Relaxed surfaces of Y3VO6 (R-3)

Miller indices refer to the conventional cell with roughly a = 9.5 Å, c = 10.9 Å. A slab's termination, or an adsorbate's site, needn't be the most stable one. Unless it was free, the lattice is the bulk crystal's, which may come from another functional.

A (01-12) slab with H added as an adsorbate (1 H, 24 O, 4 V and 12 Y atoms, net moment 7 μB), relaxed in r2SCAN with the first 27 atoms held:
41
Lattice="6.4811 0 0 0 9.3806 0 0 0 25.2395" pbc="T T F"
O 5.681 0.886 6.422
Y 4.495 2.125 7.541
O 3.53 8.264 7.634
Y 5.798 8.598 7.646
O 5.667 6.305 8.021
O 2.523 1.705 8.258
Y 3.482 6.284 8.423
O 4.304 4.083 8.701
O 4.893 0.683 9.139
V 6.129 4.837 9.073
V 2.879 9.365 9.123
O 1.598 5.287 9.22
O 0.913 8.659 9.218
Y 2.381 3.213 9.893
O 0.15 3.118 10.198
O 3.292 7.556 10.183
Y 0.021 0.862 10.621
Y 1.138 7.008 10.718
O 5.76 5.689 10.833
O 2.275 1.073 10.872
O 3.283 3.617 11.868
O 6.28 8.382 11.907
Y 4.42 7.063 12.021
Y 5.537 3.828 12.118
O 5.408 1.572 12.541
O 2.266 6.515 12.557
Y 3.177 1.477 12.846
O 3.952 8.78 13.46
O 0.634 4.103 13.606
O 4.534 5.346 13.588
V 2.637 4.694 13.71
V 5.878 9.345 13.749
O 1.336 0.603 13.902
Y 2.052 7.865 14.249
O 2.875 3.092 14.45
O 6.407 7.739 14.7
O 2.101 5.791 15.043
Y 6.208 5.547 15.1
H 5.553 1.001 15.188
Y 0.748 2.477 15.152
O 6.349 3.893 16.322

A (01-12) slab with H added as an adsorbate (1 H, 24 O, 4 V and 12 Y atoms, net moment 9 μB), relaxed in r2SCAN with the first 27 atoms held:
41
Lattice="6.4811 0 0 0 9.3806 0 0 0 25.2395" pbc="T T F"
O 5.681 0.886 6.422
Y 4.495 2.125 7.541
O 3.53 8.264 7.634
Y 5.798 8.598 7.646
O 5.667 6.305 8.021
O 2.523 1.705 8.258
Y 3.482 6.284 8.423
O 4.304 4.083 8.701
O 4.893 0.683 9.139
V 6.129 4.837 9.073
V 2.879 9.365 9.123
O 1.598 5.287 9.22
O 0.913 8.659 9.218
Y 2.381 3.213 9.893
O 0.15 3.118 10.198
O 3.292 7.556 10.183
Y 0.021 0.862 10.621
Y 1.138 7.008 10.718
O 5.76 5.689 10.833
O 2.275 1.073 10.872
O 3.283 3.617 11.868
O 6.28 8.382 11.907
Y 4.42 7.063 12.021
Y 5.537 3.828 12.118
O 5.408 1.572 12.541
O 2.266 6.515 12.557
Y 3.177 1.477 12.846
O 3.904 8.733 13.478
O 0.607 4.034 13.647
V 2.643 4.718 13.622
O 4.638 5.401 13.553
V 5.879 9.265 13.727
O 1.373 0.609 14.034
Y 2.058 7.83 14.289
O 2.923 2.99 14.52
O 6.355 7.733 14.833
Y 0.944 2.455 15.054
Y 6.224 5.592 15.05
O 1.977 5.792 15.119
O 6.172 3.774 16.441
H 5.367 3.459 16.857

A (01-12) slab with H added as an adsorbate (1 H, 24 O, 4 V and 12 Y atoms, net moment 7 μB), relaxed in r2SCAN with the first 27 atoms held:
41
Lattice="6.4811 0 0 0 9.3806 0 0 0 25.2395" pbc="T T F"
O 5.681 0.886 6.422
Y 4.495 2.125 7.541
O 3.53 8.264 7.634
Y 5.798 8.598 7.646
O 5.667 6.305 8.021
O 2.523 1.705 8.258
Y 3.482 6.284 8.423
O 4.304 4.083 8.701
O 4.893 0.683 9.139
V 6.129 4.837 9.073
V 2.879 9.365 9.123
O 1.598 5.287 9.22
O 0.913 8.659 9.218
Y 2.381 3.213 9.893
O 0.15 3.118 10.198
O 3.292 7.556 10.183
Y 0.021 0.862 10.621
Y 1.138 7.008 10.718
O 5.76 5.689 10.833
O 2.275 1.073 10.872
O 3.283 3.617 11.868
O 6.28 8.382 11.907
Y 4.42 7.063 12.021
Y 5.537 3.828 12.118
O 5.408 1.572 12.541
O 2.266 6.515 12.557
Y 3.177 1.477 12.846
O 0.901 4.029 13.278
O 4.619 5.355 13.408
V 2.644 4.692 13.515
O 3.93 8.77 13.473
V 5.923 9.189 13.691
O 1.168 0.629 14.149
O 2.963 2.998 14.449
Y 2.107 7.751 14.479
O 6.352 7.616 14.684
O 2.658 5.595 15.016
Y 0.892 2.82 15.063
Y 5.041 5.908 15.437
O 6.107 4.208 15.991
H 3.606 7.677 16.122

A (01-12) slab (24 O, 4 V and 12 Y atoms, net moment 8 μB), relaxed in r2SCAN with the first 27 atoms held:
40
Lattice="6.4811 0 0 0 9.3806 0 0 0 25.2395" pbc="T T F"
O 5.681 0.886 6.422
Y 4.495 2.125 7.541
O 3.53 8.264 7.634
Y 5.798 8.598 7.646
O 5.667 6.305 8.021
O 2.523 1.705 8.258
Y 3.482 6.284 8.423
O 4.304 4.083 8.701
O 4.893 0.683 9.139
V 6.129 4.837 9.073
V 2.879 9.365 9.123
O 1.598 5.287 9.22
O 0.913 8.659 9.218
Y 2.381 3.213 9.893
O 0.15 3.118 10.198
O 3.292 7.556 10.183
Y 0.021 0.862 10.621
Y 1.138 7.008 10.718
O 5.76 5.689 10.833
O 2.275 1.073 10.872
O 3.283 3.617 11.868
O 6.28 8.382 11.907
Y 4.42 7.063 12.021
Y 5.537 3.828 12.118
O 5.408 1.572 12.541
O 2.266 6.515 12.557
Y 3.177 1.477 12.846
O 4.645 5.412 13.521
O 3.96 8.784 13.519
O 0.666 4.009 13.6
V 2.678 4.706 13.616
V 5.91 9.233 13.667
O 1.255 0.606 14.038
Y 2.077 7.787 14.316
O 3.034 2.986 14.482
O 6.373 7.765 14.719
Y 6.241 5.473 15.093
O 2.028 5.807 15.106
Y 1.061 2.566 15.196
O 6.358 3.805 16.316
